Relaxed crystal structures

Ho6OsO12 (R-3), relaxed in r2SCAN+rVV10:
{"group": "R-3", "cell": {"a": 9.678, "c": 9.227}, "sites": [["Ho", "18f", 0.0421, 0.2546, 0.6437], ["Os", "3a", 0, 0, 0], ["O", "18f", 0.0327, 0.223, 0.4001], ["O", "18f", 0.0396, 0.1857, 0.8883]]}

Ho3CoO6 (Cmc21), relaxed in r2SCAN+rVV10:
{"group": "Cmc2_1", "cell": {"a": 8.757, "b": 10.946, "c": 5.367}, "sites": [["Ho", "4a", 0, 0.1023, 0], ["Ho", "8b", 0.1961, 0.392, 0.0526], ["Co", "4a", 0, 0.3151, 0.5786], ["O", "4a", 0, 0.2823, 0.2479], ["O", "4a", 0, 0.4613, 0.7478], ["O", "8b", 0.1577, 0.2368, 0.7675], ["O", "8b", 0.1607, 0.0175, 0.2777]]}

Ho2V2O7 (Fd-3m), relaxed in r2SCAN+rVV10:
{"group": "Fd-3m", "origin": 2, "cell": {"a": 9.941}, "sites": [["Ho", "16c", 0, 0, 0], ["V", "16d", 0.5, 0.5, 0.5], ["O", "8a", 0.125, 0.125, 0.125], ["O", "48f", 0.4195, 0.125, 0.125]]}

HoFeO3 (Pnma), relaxed in r2SCAN+rVV10:
{"group": "Pnma", "cell": {"a": 5.572, "b": 7.558, "c": 5.222}, "sites": [["Ho", "4c", 0.0711, 0.25, 0.48], ["Fe", "4a", 0, 0, 0], ["O", "4c", 0.4593, 0.25, 0.6146], ["O", "8d", 0.1944, 0.5585, 0.6909]]}

Ho3CrO6 (R-3), relaxed in r2SCAN+rVV10:
{"group": "R-3", "cell": {"a": 9.273, "c": 10.548}, "sites": [["Ho", "18f", 0.0428, 0.2676, 0.2012], ["Cr", "3a", 0, 0, 0], ["Cr", "3b", 0, 0, 0.5], ["O", "18f", 0.0282, 0.1847, 0.8866], ["O", "18f", 0.0278, 0.2022, 0.4026]]}

HoCrO3 (Pnma), relaxed in r2SCAN+rVV10:
{"group": "Pnma", "cell": {"a": 5.505, "b": 7.497, "c": 5.196}, "sites": [["Ho", "4c", 0.0689, 0.25, 0.4812], ["Cr", "4a", 0, 0, 0], ["O", "4c", 0.4636, 0.25, 0.6089], ["O", "8d", 0.1973, 0.5553, 0.6919]]}

HoVO3 (Pnma), relaxed in r2SCAN+rVV10:
{"group": "Pnma", "cell": {"a": 5.644, "b": 7.489, "c": 5.214}, "sites": [["Ho", "4c", 0.0718, 0.25, 0.4798], ["V", "4a", 0, 0, 0], ["O", "4c", 0.4548, 0.25, 0.6166], ["O", "8d", 0.1894, 0.5573, 0.6929]]}

HoMnO3 (Pnma), relaxed in r2SCAN+rVV10:
{"group": "Pnma", "cell": {"a": 5.771, "b": 7.336, "c": 5.219}, "sites": [["Ho", "4c", 0.0837, 0.25, 0.4809], ["Mn", "4a", 0, 0, 0], ["O", "4c", 0.4621, 0.25, 0.6154], ["O", "8d", 0.175, 0.5551, 0.6999]]}

Ho5V2O12 (C2/m), relaxed in r2SCAN+rVV10:
{"group": "C2/m", "cell": {"a": 12.026, "b": 5.691, "c": 7.202, "beta": 107.52}, "sites": [["Ho", "2a", 0, 0, 0], ["Ho", "4i", 0.3063, 0, 0.1418], ["Ho", "4i", 0.3113, 0, 0.6706], ["V", "4h", 0, 0.2321, 0.5], ["O", "4i", 0.0007, 0, 0.6859], ["O", "4i", 0.4998, 0, 0.3208], ["O", "8j", 0.1535, 0.2506, 0.0761], ["O", "8j", 0.1592, 0.2575, 0.5789]]}

Ho2Mn2O7 (Fd-3m), relaxed in r2SCAN+rVV10:
{"group": "Fd-3m", "origin": 2, "cell": {"a": 9.845}, "sites": [["Ho", "16c", 0, 0, 0], ["Mn", "16d", 0.5, 0.5, 0.5], ["O", "8a", 0.125, 0.125, 0.125], ["O", "48f", 0.4216, 0.125, 0.125]]}

HoMnO4 (I41/amd), relaxed in r2SCAN+rVV10:
{"group": "I4_1/amd", "origin": 2, "cell": {"a": 7.04, "c": 6.177}, "sites": [["Ho", "4a", 0, 0.75, 0.125], ["Mn", "4b", 0, 0.25, 0.375], ["O", "16h", 0, 0.0677, 0.1985]]}

HoCrO4 (I41/amd), relaxed in r2SCAN+rVV10:
{"group": "I4_1/amd", "origin": 2, "cell": {"a": 7.052, "c": 6.208}, "sites": [["Ho", "4a", 0, 0.75, 0.125], ["Cr", "4b", 0, 0.25, 0.375], ["O", "16h", 0, 0.0652, 0.2015]]}
